Relaxed structures: amorphous SiO2/HfO2 with an oxide layer of 50% Ce and 50% Yb

Each slab has the added oxide between SiO2 below and HfO2 above. Learned potentials melted, quenched and relaxed it. DFT then relaxed only its middle, for up to 12 steps.

A slab (Ce4Hf24O110Si24Yb4), relaxed in r2SCAN:
166
Lattice="10.5 0 0 0 10.5 0 0 0 29" pbc="T T F"
O 6.418 1.572 5.15
O 6.151 4.342 5.176
O 4.098 6.416 5.151
O 1.29 6.825 5.195
O 8.534 3.008 5.323
O 9.166 7.465 5.295
O 7.341 9.453 5.457
O 0.769 2.7 5.722
Si 6.956 3.012 5.719
O 6.619 6.899 5.727
O 4.811 10.078 5.715
O 10.021 4.987 5.785
Si 5.498 5.743 5.783
Si 6.309 0.128 5.909
Si 10.364 6.546 5.925
Si 2.75 7.057 5.89
Si 7.791 7.989 6.01
Si 9.867 3.431 6.13
O 2.774 8.665 6.121
O 2.642 0.963 6.18
Si 3.431 10.082 6.544
Si 2.055 2.389 6.678
O 3.116 3.634 6.699
O 5.06 5.32 7.29
O 2.64 6.227 7.284
O 6.863 2.955 7.353
O 6.517 0.387 7.494
O 10.346 6.828 7.536
Si 3.524 4.917 7.643
O 8.091 8.083 7.617
O 9.66 3.035 7.705
O 1.585 2.335 8.236
O 3.594 10.123 8.15
Si 6.589 1.735 8.38
Si 9.029 7.041 8.457
O 8.13 5.674 8.631
Si 0.128 2.5 8.889
O 5.18 1.852 9.201
O 3.45 5.033 9.252
O 10.141 1.093 9.525
O 7.68 1.703 9.554
Si 3.128 9.509 9.583
O 1.535 9.166 9.709
O 9.718 7.702 9.751
O 3.788 7.961 9.84
O 0.184 3.61 10.057
Si 3.239 6.402 10.133
Si 7.478 5.555 10.205
O 1.643 6.59 10.285
Si 0.698 7.919 10.344
O 6.082 4.699 10.352
O 3.462 0.321 10.532
Si 8.819 1.034 10.498
Si 4.574 1.554 10.675
O 7.276 7.012 10.824
O 8.554 4.72 11.09
O 8.469 10.126 11.093
O 4.243 3.044 11.317
Si 9.761 3.715 11.389
O 3.95 5.832 11.534
Si 5.021 4.483 11.58
O 9.166 2.152 11.701
O 5.578 0.869 11.768
O 0.386 8.094 11.89
Yb 7.72 8.538 12.183
O 4.565 9.009 12.643
O 0.056 4.003 12.722
O 5.685 4.59 13.058
Si 5.252 10.411 13.064
Si 0.331 8.404 13.478
Ce 3.358 7.485 13.565
O 1.627 9.401 13.623
O 9.253 8.693 13.729
O 6.75 10.107 13.675
O 6.761 7.338 13.92
Yb 10.204 2.394 13.992
O 4.489 0.779 14.219
O 0.87 7.035 14.244
Hf 6.263 5.564 14.792
O 1.591 2.024 14.92
O 8.313 2.289 15.016
O 4.164 6.131 15.03
Yb 6.331 1.653 15.111
O 8.252 5.303 15.275
O 10.346 3.933 15.429
O 3.451 8.502 15.353
Ce 2.352 0.14 15.451
Ce 7.461 8.619 15.576
Hf 10.386 5.912 15.727
O 0.185 10.196 15.678
O 6.171 3.716 16.01
O 9.562 7.756 16.233
O 6.564 0.029 16.354
O 6.399 6.885 16.416
Hf 8.516 3.646 16.538
O 1.742 5.521 16.486
Hf 3.093 7.019 16.816
Si 0.026 9.01 16.768
Yb 1.403 3.227 16.861
O 1.524 8.43 17.035
O 2.402 1.357 17.358
O 10.003 2.47 17.431
O 9.708 5.221 17.57
O 4.871 1.749 17.948
O 4.501 5.389 17.872
O 4.384 8.273 17.886
O 9.566 9.58 17.915
O 7.373 2.245 17.996
Hf 5.752 3.604 18.087
O 6.994 8.776 18.156
Hf 6.277 0.224 18.372
O 7.248 4.889 18.386
Hf 6.09 6.95 18.434
O 2.405 3.47 18.966
O 2.464 6.845 18.976
Hf 3.255 1.497 19.208
Ce 9.341 1.609 19.289
Hf 9.04 5.468 19.466
O 2.298 10.308 19.473
Hf 3.352 5.152 19.578
Hf 3.326 8.662 19.567
Hf 8.71 8.794 19.568
O 7.663 0.117 19.731
O 7.638 6.993 19.698
O 4.81 10.399 19.806
O 4.889 3.669 19.932
O 9.883 3.656 20.011
O 10.083 7.111 19.957
O 4.807 6.949 20.053
O 10.161 10.367 20.121
O 3.612 1.764 21.628
O 8.862 1.764 21.631
O 3.612 5.267 21.628
O 8.862 5.265 21.63
O 3.613 8.764 21.627
O 8.863 8.763 21.63
O 0.89 1.762 21.83
O 6.141 1.764 21.826
O 0.89 5.261 21.828
O 6.141 5.263 21.825
O 0.891 8.762 21.827
O 6.14 8.764 21.824
Hf 5.03 0.015 22.112
Hf 10.28 0.01 22.115
Hf 5.029 3.514 22.111
Hf 10.278 3.511 22.116
Hf 5.028 7.013 22.11
Hf 10.278 7.011 22.115
Hf 2.366 1.761 23.215
Hf 7.615 1.762 23.215
Hf 2.366 5.261 23.215
Hf 7.615 5.263 23.215
Hf 2.367 8.76 23.214
Hf 7.614 8.763 23.214
O 1.221 0.01 23.64
O 3.663 0.013 23.584
O 6.47 0.014 23.637
O 8.911 0.012 23.588
O 1.22 3.511 23.643
O 3.661 3.513 23.583
O 6.47 3.514 23.639
O 8.911 3.514 23.589
O 1.222 7.011 23.64
O 3.662 7.014 23.586
O 6.47 7.014 23.637
O 8.911 7.014 23.59

A slab (Ce4Hf24O110Si24Yb4), relaxed in r2SCAN:
166
Lattice="10.5 0 0 0 10.5 0 0 0 29" pbc="T T F"
O 2.559 4.74 5.102
O 4.433 6.752 5.116
O 5.259 4.156 5.172
O 10.474 4.151 5.439
O 2.59 8.597 5.549
Si 4.066 5.213 5.55
O 5.133 9.379 5.612
O 5.955 1.586 5.657
O 7.864 3.404 5.85
O 10.284 9.016 5.827
Si 6.244 3.152 6.036
Si 4.122 8.143 5.955
Si 1.242 4.993 6.054
O 0.971 6.608 6.085
O 7.634 10.082 6.113
Si 6.064 0.06 6.27
Si 1.165 8.214 6.256
Si 9.262 3.897 6.514
Si 8.955 9.348 6.753
O 3.843 5.244 7.149
O 9.126 5.378 7.156
O 8.441 7.936 7.326
O 5.896 3.523 7.582
O 1.379 4.453 7.606
O 4.256 7.725 7.553
O 9.848 2.943 7.729
O 5.434 0.229 7.77
O 1.408 8.662 7.79
O 6.817 6.023 7.93
Si 8.358 6.497 8.006
O 9.446 10.3 7.967
Si 3.867 6.323 8.343
Si 6.134 4.733 8.644
Si 0.545 3.571 8.703
O 1.735 2.489 9.102
Si 5.615 0.759 9.277
O 2.636 6.828 9.297
Si 1.73 8.231 9.312
Si 8.669 0.117 9.396
O 7.266 0.955 9.363
O 4.546 1.977 9.444
O 4.886 5.584 9.355
O 8.785 6.566 9.545
O 6.866 4.052 9.91
O 8.381 9.126 10.003
Si 3.086 2.511 10.066
O 10.465 4.195 10.056
O 0.37 7.948 10.146
O 2.427 9.468 10.06
O 5.241 10.088 10.318
O 9.699 0.836 10.403
Si 9.274 7.842 10.41
O 3.255 3.966 10.66
O 2.78 1.382 11.19
Si 2.433 10.352 11.438
Yb 3.974 5.703 11.544
O 5.181 7.657 11.507
Si 7.03 3.928 11.557
Si 10.178 3.949 11.657
Si 5.046 9.265 11.691
O 8.599 4.198 11.882
Si 10.194 0.895 11.97
O 9.071 7.56 11.972
O 0.111 2.456 12.143
O 6.224 5.245 12.147
O 0.955 10.331 12.139
O 6.635 2.511 12.213
O 2.39 7.079 12.176
O 3.616 9.713 12.355
O 0.446 5.06 12.526
O 6.276 9.592 12.703
O 9.065 0.435 13.025
Ce 6.966 7.246 13.016
Ce 0.717 7.038 13.134
O 3.764 4.733 13.438
Yb 7.141 0.906 13.494
O 8.772 6.863 14.397
O 5.479 7.132 14.512
Ce 4.216 5.217 15.211
O 2.076 6.471 15.194
O 0.663 8.645 15.222
O 7.139 9.641 15.247
O 7.528 1.962 15.402
O 9.454 3.84 15.467
O 6.767 4.678 15.872
Hf 8.563 5.555 15.918
Ce 9.011 9.055 15.875
O 10.093 1.262 16.148
Si 8.975 2.425 16.081
Si 1.296 7.472 16.193
O 4.383 2.522 16.337
Yb 5.629 8.361 16.374
O 10.329 6.814 16.688
O 7.537 7.385 16.68
Hf 6.239 2.835 16.888
O 4.434 6.488 16.892
O 2.041 7.89 17.587
O 4.657 9.994 17.628
O 8.48 2.573 17.673
O 1.802 2.576 17.868
O 9.377 9.933 17.859
O 1.874 0.102 18.044
Hf 3.597 1.422 17.988
O 8.834 5.133 18.021
Hf 0.225 1.235 18.138
O 5.748 4.323 18.181
O 1.743 5.438 18.365
O 5.589 1.75 18.48
Yb 6.9 6.189 18.457
Hf 3.446 6.612 18.648
Hf 10.336 6.447 18.738
O 5.543 7.731 18.693
O 8.535 7.415 19.204
O 0.012 2.678 19.583
O 3.554 2.713 19.623
Hf 1.83 3.813 19.57
Hf 1.868 9.353 19.635
Hf 5.188 9.476 19.553
Hf 8.736 3.693 19.686
Hf 8.946 9.241 19.713
O 0.351 8.052 19.772
Hf 5.536 3.342 19.89
O 3.423 8.126 19.887
O 7.097 10.019 20.024
O 0.114 0.076 20.075
O 3.573 0.133 20.101
O 3.642 5.242 20.101
O 7.298 2.509 20.194
O 7.121 5.074 20.223
O 10.493 5.113 20.191
O 1.855 4.047 21.793
O 5.357 4.047 21.793
O 8.858 4.047 21.792
O 1.857 9.296 21.794
O 5.355 9.296 21.794
O 8.859 9.296 21.795
O 1.857 1.321 21.987
O 5.357 1.322 21.989
O 8.854 1.322 21.986
O 1.856 6.574 21.985
O 5.357 6.573 21.988
O 8.856 6.573 21.986
Hf 0.105 0.207 22.276
Hf 3.606 0.207 22.277
Hf 7.105 0.207 22.278
Hf 0.105 5.457 22.275
Hf 3.606 5.458 22.275
Hf 7.106 5.458 22.276
Hf 1.857 2.793 23.376
Hf 5.357 2.794 23.376
Hf 8.856 2.794 23.376
Hf 1.857 8.043 23.377
Hf 5.357 8.043 23.378
Hf 8.857 8.043 23.378
O 0.105 4.088 23.749
O 3.605 4.087 23.749
O 7.108 4.087 23.749
O 0.105 1.646 23.799
O 3.606 1.646 23.802
O 7.106 1.645 23.805
O 0.107 6.895 23.801
O 3.605 6.895 23.801
O 7.107 6.895 23.803
O 0.107 9.338 23.752
O 3.606 9.337 23.753
O 7.106 9.336 23.752

A slab (Ce4Hf24O110Si24Yb4), relaxed in r2SCAN:
166
Lattice="10.5 0 0 0 10.5 0 0 0 29" pbc="T T F"
O 8.712 0.802 5.096
O 0.924 1.578 5.211
O 3.571 0.845 5.263
O 9.361 3.34 5.338
O 3.072 6.178 5.252
O 2.744 3.464 5.352
O 8.337 8.736 5.537
O 6.132 10.405 5.494
Si 9.87 1.815 5.676
O 0.664 5.128 5.659
O 8.807 6.131 5.747
O 4.128 8.732 5.722
Si 2.43 1.911 5.78
Si 7.721 10.218 5.84
Si 2.249 4.91 5.9
Si 4.583 10.281 6.021
Si 9.651 4.77 6.082
Si 3.612 7.319 6.308
Si 8.448 7.494 6.578
O 4.711 6.505 7.186
O 9.931 1.533 7.279
O 7.008 7.413 7.272
O 2.352 7.602 7.318
O 2.51 1.845 7.407
O 2.392 4.998 7.525
O 7.852 10.403 7.452
O 4.439 0.126 7.624
O 9.295 4.494 7.654
O 7.606 2.42 7.948
O 9.434 7.773 7.856
O 6.715 4.896 8.036
Si 6.062 6.389 8.047
Si 8.604 1.15 8.133
Si 3.667 1.329 8.426
Si 7.96 3.932 8.407
Si 2.115 6.365 8.357
O 4.771 2.489 8.802
O 0.631 6.223 8.94
Si 9.965 7.278 9.27
O 5.865 6.763 9.611
O 8.866 1.015 9.73
O 3.067 6.386 9.658
O 3.05 0.736 9.789
O 8.315 3.991 10.006
O 8.766 6.545 10.033
O 0.054 8.401 10.231
Si 5.287 2.735 10.346
O 5.692 4.289 10.371
O 6.323 1.502 10.527
Si 5.747 5.81 10.922
Si 7.732 0.793 10.968
Si 8.51 5.31 11.018
Si 2.633 0.533 11.347
Si 2.916 6.191 11.265
O 7.83 9.802 11.432
O 1.361 10.073 11.47
O 2.399 4.659 11.613
O 4.346 2.73 11.682
Ce 10.184 2.706 11.716
Si 0.798 8.561 11.673
O 2.008 2.031 11.78
O 7.142 5.8 11.792
O 4.461 6.221 11.805
O 1.97 7.383 11.81
O 9.708 4.816 11.934
O 8.205 1.857 12.137
O 3.791 10.472 12.258
Si 2.969 3.291 12.369
O 5.77 8.895 12.93
O 10.38 8.488 12.969
Ce 7.857 8.607 13.407
O 10.478 2.729 13.586
Si 4.601 9.828 13.572
O 2.801 3.423 13.931
Yb 6.953 1.87 14.013
O 5.174 0.697 14.293
O 7.884 10.466 14.292
O 9.811 6.089 14.453
O 3.635 8.917 14.509
O 5.646 3.318 14.793
Yb 0.44 4.411 14.891
Yb 0.549 7.716 14.999
O 8.782 8.293 15.401
O 2.056 6.143 15.475
O 6.308 8.608 15.552
Ce 4.106 2.466 15.743
O 8.835 4.036 15.705
O 7.583 1.683 16.054
Yb 8.4 6.25 16.192
Ce 4.55 7.705 16.188
O 2.733 1.047 16.258
Hf 7.489 10.051 16.338
O 6.169 6.024 16.442
O 0.983 9.093 16.635
Si 8.221 2.992 16.762
O 0.985 3.902 16.888
O 0.003 6.624 16.949
O 5.941 0.007 17.54
Hf 1.733 5.73 17.474
O 3.729 6.182 17.694
O 8.828 9.807 17.748
Hf 2.11 10.344 17.722
O 4.445 3.546 17.839
O 7.197 3.774 17.765
O 9.284 2.466 17.864
O 3.525 8.92 17.866
Hf 5.676 5.182 18.211
O 8.481 7.137 18.19
Hf 10.346 8.246 18.245
Hf 0.516 3.07 18.778
O 2.159 1.866 18.867
O 5.706 7.158 18.866
O 1.632 7.29 18.92
O 0.536 10.162 18.918
O 1.917 4.48 19.178
Hf 5.735 0.064 19.487
Hf 3.661 7.293 19.517
Hf 8.988 0.047 19.65
O 7.371 1.396 19.624
Hf 3.493 3.27 19.596
Hf 8.121 3.389 19.707
O 9.792 4.462 19.673
O 7.091 5.165 19.818
Hf 7.524 7.279 19.857
O 7.19 9.261 19.878
O 4.688 1.707 20.141
O 4.383 5.202 20.055
O 9.581 8.557 20.15
O 9.892 1.843 20.181
O 4.524 8.942 20.216
O 3.278 3.469 21.765
O 8.532 3.488 21.764
O 3.283 6.959 21.771
O 8.535 6.987 21.763
O 3.277 10.482 21.774
O 8.53 10.476 21.772
O 0.555 3.481 21.966
O 5.807 3.478 21.952
O 0.562 6.981 21.963
O 5.808 6.975 21.954
O 0.556 10.478 21.979
O 5.802 10.48 21.968
Hf 4.687 5.225 22.249
Hf 9.943 5.233 22.25
Hf 4.686 1.73 22.255
Hf 9.943 1.731 22.257
Hf 4.694 8.724 22.252
Hf 9.943 8.728 22.262
Hf 7.271 3.483 23.345
Hf 7.276 6.978 23.345
Hf 2.027 3.477 23.353
Hf 2.026 6.973 23.355
Hf 2.027 10.476 23.362
Hf 7.274 10.48 23.353
O 3.317 1.73 23.731
O 8.563 1.737 23.719
O 3.316 5.216 23.725
O 8.563 5.237 23.715
O 3.318 8.72 23.719
O 8.566 8.729 23.728
O 0.876 1.731 23.787
O 6.124 1.736 23.778
O 0.873 5.231 23.783
O 6.122 5.229 23.774
O 0.878 8.723 23.792
O 6.127 8.726 23.776

A slab (Ce4Hf24O110Si24Yb4), relaxed in r2SCAN:
166
Lattice="10.5 0 0 0 10.5 0 0 0 29" pbc="T T F"
O 4.519 5.859 5.122
O 4.384 8.617 5.223
O 6.736 7.377 5.261
O 4.951 3.143 5.456
O 8.844 5.83 5.599
Si 5.155 7.275 5.645
O 5.227 0.574 5.658
O 8.979 3.137 5.798
O 2.621 10.382 5.91
O 0.638 4.596 6.055
Si 4.517 4.554 6.113
Si 4.161 9.939 6.13
Si 8.043 7.101 6.195
O 8.569 0.456 6.304
Si 9.541 4.578 6.314
O 9.036 8.365 6.257
O 1.422 2.11 6.365
Si 5.426 1.963 6.473
Si 8.461 1.982 6.82
O 3.075 4.313 6.806
Si 1.598 0.597 6.946
Si 1.624 3.633 6.92
O 6.899 2.22 7.039
Si 9.264 9.726 7.094
O 0.322 10.137 7.139
O 5.689 4.797 7.22
O 5.017 7.252 7.271
O 7.51 6.721 7.693
O 4.508 1.939 7.827
O 4.37 9.854 7.769
O 9.303 4.631 7.948
Si 6.006 6.187 7.992
O 9.339 2.092 8.201
O 2.257 0.732 8.425
O 1.1 3.578 8.473
Si 3.866 0.668 8.611
O 8.564 9.489 8.561
Si 10.008 3.449 8.833
O 5.631 6.161 9.554
Si 8.478 8.641 9.918
O 4.314 0.735 10.147
O 9.554 7.425 10.146
O 6.92 8.322 10.117
O 9.609 3.492 10.379
Si 5.704 7.38 10.66
O 1.643 7.726 10.801
O 4.304 8.249 10.762
O 8.909 9.669 11.129
Si 0.233 7.048 11.224
O 0.425 5.458 11.371
Si 2.896 8.395 11.589
Si 10.081 4.129 11.803
O 6.1 6.737 12.04
O 2.576 9.961 11.95
Yb 4.581 0.551 12.179
O 0.495 2.98 12.524
O 6.516 9.989 12.527
Si 8.11 10.011 12.459
O 6.561 2.63 12.675
O 10.344 7.602 12.706
O 8.854 4.555 12.77
Yb 6.461 4.884 12.836
O 8.719 0.972 12.901
O 3.114 7.592 13.005
Ce 1.027 0.994 13.093
O 3.22 1.611 13.545
O 4.555 4.607 13.621
Si 7.57 1.91 13.669
O 8.412 8.953 13.731
O 4.443 9.649 13.986
Si 9.979 8.393 14.051
O 0.284 9.765 14.303
Si 3.768 8.197 14.354
O 7.186 5.789 14.589
O 6.735 0.912 14.681
O 8.354 2.705 14.848
Hf 6.364 9.379 14.783
Si 3.711 4.724 14.935
O 2.315 5.546 14.91
Yb 8.937 4.709 15.009
O 5.165 7.622 15.011
O 1.322 1.564 15.151
Si 2.952 1.766 15.171
O 10.255 7.458 15.362
O 2.681 8.209 15.563
O 3.38 3.264 15.66
O 7.393 8.181 16.023
O 3.705 0.718 16.103
O 4.507 5.369 16.225
Hf 1.372 6.552 16.279
O 0.061 4.883 16.378
Hf 6.392 6.314 16.359
Yb 7.297 1.751 16.633
O 7.53 4.466 16.686
O 6.03 10.201 16.744
O 8.701 0.141 16.942
Ce 0.115 9.789 17.167
Ce 3.785 9.521 17.456
O 1.762 7.964 17.811
O 1.929 0.113 17.89
O 5.424 7.953 17.933
Hf 7.333 9.017 17.893
O 5.765 2.612 18.011
O 7.649 6.723 17.991
O 8.993 2.733 18.056
O 1.947 2.756 18.101
O 1.758 5.456 18.144
Hf 0.281 3.947 18.152
Ce 3.865 4.104 18.16
O 5.719 5.238 18.312
O 9.305 8.549 18.276
Hf 7.561 4.41 18.712
O 9.521 5.178 19.07
O 7.27 0.435 19.162
O 3.982 0.387 19.285
O 0.101 0.386 19.418
Hf 1.996 1.377 19.528
Hf 2.158 7.001 19.599
Hf 8.911 7.019 19.648
Hf 5.568 1.522 19.668
Hf 9.012 1.493 19.681
O 3.766 5.678 19.72
Hf 5.581 6.781 19.651
O 3.723 8.181 20.036
O 7.204 8.281 20.032
O 3.82 2.8 20.061
O 0.278 2.854 20.077
O 7.309 2.871 20.148
O 7.251 5.686 20.249
O 0.314 7.7 20.162
O 2.027 1.698 21.748
O 5.519 1.696 21.749
O 9.014 1.696 21.75
O 5.517 6.95 21.727
O 2.023 6.955 21.723
O 9.015 6.951 21.724
O 2.023 4.225 21.933
O 5.519 4.223 21.943
O 9.02 4.222 21.938
O 2.026 9.482 21.921
O 5.528 9.479 21.924
O 9.023 9.48 21.922
Hf 0.272 3.11 22.23
Hf 3.771 3.107 22.235
Hf 7.268 3.109 22.236
Hf 0.274 8.365 22.201
Hf 3.775 8.362 22.203
Hf 7.274 8.361 22.205
Hf 2.026 0.441 23.325
Hf 5.526 0.441 23.328
Hf 9.024 0.44 23.327
Hf 2.023 5.703 23.312
Hf 5.519 5.703 23.319
Hf 9.021 5.703 23.314
O 0.273 1.736 23.7
O 3.773 1.735 23.709
O 7.268 1.737 23.71
O 0.273 4.555 23.748
O 0.27 6.995 23.673
O 3.768 6.995 23.68
O 7.268 6.995 23.682
O 0.275 9.792 23.739
O 3.777 9.791 23.739
O 7.278 9.792 23.744
O 3.768 4.553 23.755
O 7.271 4.555 23.753

A slab (Ce4Hf24O110Si24Yb4), relaxed in r2SCAN:
166
Lattice="10.5 0 0 0 10.5 0 0 0 29" pbc="T T F"
O 7.79 6.24 5.064
O 4.939 6.402 5.116
O 10.41 6.859 5.055
O 6.233 4.165 5.29
O 9.533 4.225 5.395
O 2.525 7.428 5.439
O 0.733 9.463 5.426
O 2.498 0.951 5.604
Si 6.339 5.727 5.62
Si 9.263 5.832 5.647
O 10.414 1.648 5.711
O 7.831 2.153 5.686
O 5.089 1.95 5.848
Si 0.988 7.881 5.775
Si 1.001 0.464 6.052
Si 9.294 2.764 6.12
Si 6.422 2.822 6.157
Si 3.802 6.824 6.231
Si 3.625 1.691 6.516
O 2.949 3.075 7.003
O 6.349 5.993 7.226
O 4.55 7.909 7.196
O 3.467 5.588 7.265
O 9.305 6.053 7.271
O 0.857 7.606 7.377
O 1.061 4.887 7.614
O 0.977 0.293 7.658
O 3.947 0.714 7.75
O 9.174 3.035 7.744
O 6.599 3.22 7.744
O 7.126 8.416 7.701
Si 2.572 4.368 7.877
Si 5.906 7.375 7.931
Si 0.24 6.236 8.007
O 9.079 9.995 8.39
O 6.504 0.295 8.494
Si 7.905 3.385 8.721
Si 7.565 9.588 8.72
Si 0.086 0.117 8.979
Si 4.989 0.549 8.966
O 8.068 4.853 9.328
O 2.441 3.81 9.413
O 5.597 7.019 9.448
O 0.361 1.613 9.629
O 0.189 6.364 9.604
O 4.847 1.915 9.889
O 0.671 9.544 10.004
O 7.343 2.57 10.081
O 4.701 9.863 10.079
Si 1.244 2.868 10.249
O 7.272 9.052 10.267
O 5.502 4.606 10.434
Si 5.853 3.044 10.554
O 0.066 3.908 10.593
Yb 7.218 6.031 10.748
O 2.519 7.768 10.796
Yb 3.969 6.352 10.931
Si 0.006 5.489 10.985
Si 5.837 9.109 11.112
Si 1.446 8.866 11.282
O 2.18 2.314 11.434
O 9.129 5.966 11.694
O 5.47 7.671 11.758
Ce 3.738 0.987 12.048
O 1.156 5.725 12.101
O 2.331 9.991 12.104
O 5.469 2.859 12.17
O 0.297 8.417 12.328
O 5.88 10.176 12.331
O 4.125 5.286 12.912
O 6.704 5.077 13.038
Si 5.288 4.183 13.17
Ce 0.057 6.842 13.714
O 4.172 0.792 14.06
O 8.389 6.814 14.347
Si 6.999 6.041 14.376
O 5.891 7.214 14.481
O 5.212 3.535 14.636
Yb 3.843 6.796 14.746
Ce 5.863 9.727 14.653
O 1.823 7.141 14.84
O 3.949 9.004 15.183
Hf 2.726 0.284 15.476
O 2.382 2.275 15.47
O 8.241 2.651 15.748
O 7.028 5.171 15.761
O 0.897 10.198 15.778
O 1.046 4.667 16.053
O 10.187 7.198 16.081
O 7.27 9.002 16.07
Hf 6.36 3.15 16.175
O 6.19 0.946 16.27
Si 1.589 3.22 16.507
O 3.456 6.003 16.609
Yb 8.268 7.09 16.706
O 0.252 2.322 16.896
Hf 1.387 6.519 16.853
Si 9.151 2.447 17.059
O 3.039 0.258 17.38
O 8.819 0.987 17.725
Hf 7.198 10.24 17.725
Ce 0.444 10.204 17.835
O 2.448 3.414 17.905
O 5.37 3.558 17.888
O 1.76 8.342 17.943
O 8.703 3.66 18.027
O 8.791 8.882 18.062
O 5.802 6.236 18.213
O 5.607 9.018 18.32
Hf 4.037 5.277 18.403
O 9.561 6.335 18.603
O 1.962 5.932 18.763
Hf 4.245 10.454 18.881
O 6.081 0.988 18.985
O 1.065 1.079 19.303
Hf 8.93 4.703 19.66
Hf 5.871 7.489 19.745
Hf 1.99 2.723 19.767
Hf 5.524 2.736 19.79
Hf 2.186 7.648 19.799
Hf 8.997 7.925 19.834
O 3.754 1.569 19.902
O 4.011 6.7 19.906
O 7.616 6.429 20.124
O 0.271 3.948 20.234
O 3.864 4.005 20.167
O 0.347 8.729 20.195
O 3.581 9.18 20.221
O 7.203 3.784 20.284
O 7.334 9.029 20.267
O 2.049 2.618 21.903
O 5.547 2.617 21.903
O 9.048 2.617 21.904
O 2.046 7.867 21.904
O 5.548 7.867 21.906
O 9.048 7.868 21.906
O 2.051 5.143 22.096
O 5.548 5.142 22.1
O 9.049 5.141 22.103
O 2.049 10.393 22.099
O 5.551 10.392 22.099
O 9.048 10.391 22.104
Hf 0.3 4.029 22.387
Hf 3.799 4.028 22.388
Hf 7.297 4.029 22.388
Hf 0.299 9.278 22.391
Hf 3.799 9.28 22.388
Hf 7.298 9.278 22.393
Hf 2.05 1.365 23.486
Hf 5.549 1.363 23.486
Hf 9.048 1.364 23.488
Hf 2.05 6.613 23.486
Hf 5.548 6.613 23.489
Hf 9.05 6.613 23.489
O 0.299 0.216 23.913
O 3.8 0.216 23.913
O 7.298 0.216 23.918
O 0.299 2.655 23.857
O 3.798 2.656 23.859
O 7.295 2.655 23.859
O 0.302 5.463 23.912
O 3.799 5.466 23.915
O 7.297 5.467 23.913
O 0.299 7.903 23.861
O 3.795 7.907 23.858
O 7.298 7.906 23.864
